Relaxed crystal structures

Ta3Re2Au2 (I4/mmm), relaxed in r2SCAN:
{"group": "I4/mmm", "cell": {"a": 3.267, "c": 21.769}, "sites": [["Ta", "2a", 0, 0, 0], ["Ta", "4e", 0, 0, 0.1409], ["Re", "4e", 0, 0, 0.4276], ["Au", "4e", 0, 0, 0.2864]]}

Ta2GeB3 (Cmcm), relaxed in r2SCAN:
{"group": "Cmcm", "cell": {"a": 3.298, "b": 24.99, "c": 3.144}, "sites": [["Ta", "4c", 0, 0.0536, 0.25], ["Ta", "4c", 0, 0.8405, 0.25], ["B", "4c", 0, 0.4104, 0.25], ["B", "4c", 0, 0.4821, 0.25], ["B", "4c", 0, 0.6249, 0.25], ["Ge", "4c", 0, 0.719, 0.25]]}

Ta4OsAu2 (I4/mmm), relaxed in r2SCAN:
{"group": "I4/mmm", "cell": {"a": 3.297, "c": 22.008}, "sites": [["Os", "2a", 0, 0, 0], ["Ta", "4e", 0, 0, 0.1446], ["Ta", "4e", 0, 0, 0.4293], ["Au", "4e", 0, 0, 0.2864]]}

Ta6Os (I4/mmm), relaxed in r2SCAN:
{"group": "I4/mmm", "cell": {"a": 3.234, "c": 23.228}, "sites": [["Os", "2a", 0, 0, 0], ["Ta", "4e", 0, 0, 0.1409], ["Ta", "4e", 0, 0, 0.432], ["Ta", "4e", 0, 0, 0.2869]]}

Ta2WCu (P4/nmm), relaxed in r2SCAN:
{"group": "P4/nmm", "origin": 2, "cell": {"a": 3.232, "c": 12.174}, "sites": [["Ta", "2c", 0.25, 0.25, 0.0727], ["W", "2c", 0.25, 0.25, 0.7962], ["Ta", "2c", 0.25, 0.25, 0.3298], ["Cu", "2c", 0.25, 0.25, 0.55]]}

Ta2WAu (Cmme), relaxed in r2SCAN:
{"group": "Cmme", "cell": {"a": 3.293, "b": 4.583, "c": 18.287}, "sites": [["Ta", "4g", 0, 0.25, 0.0645], ["W", "4g", 0, 0.25, 0.8125], ["Ta", "4g", 0, 0.25, 0.3089], ["Au", "4g", 0, 0.25, 0.5669]]}

Ta2WPd (P4/nmm), relaxed in r2SCAN:
{"group": "P4/nmm", "origin": 2, "cell": {"a": 3.25, "c": 12.573}, "sites": [["Ta", "2c", 0.25, 0.25, 0.0702], ["W", "2c", 0.25, 0.25, 0.8052], ["Ta", "2c", 0.25, 0.25, 0.3213], ["Pd", "2c", 0.25, 0.25, 0.5644]]}

Ta2WPt (P4/nmm), relaxed in r2SCAN:
{"group": "P4/nmm", "origin": 2, "cell": {"a": 3.287, "c": 12.426}, "sites": [["Ta", "2c", 0.25, 0.25, 0.0705], ["W", "2c", 0.25, 0.25, 0.8064], ["Ta", "2c", 0.25, 0.25, 0.3243], ["Pt", "2c", 0.25, 0.25, 0.5675]]}

Ta2WAu (P42/mmc), relaxed in r2SCAN:
{"group": "P4_2/mmc", "cell": {"a": 5.161, "c": 5.127}, "sites": [["Au", "2c", 0, 0.5, 0], ["W", "2e", 0, 0, 0.25], ["Ta", "4k", 0.2504, 0.5, 0.5]]}

Ta2WAu (P4/mmm), relaxed in r2SCAN:
{"group": "P4/mmm", "cell": {"a": 3.312, "c": 6.289}, "sites": [["Au", "1a", 0, 0, 0], ["W", "1b", 0, 0, 0.5], ["Ta", "2h", 0.5, 0.5, 0.2638]]}
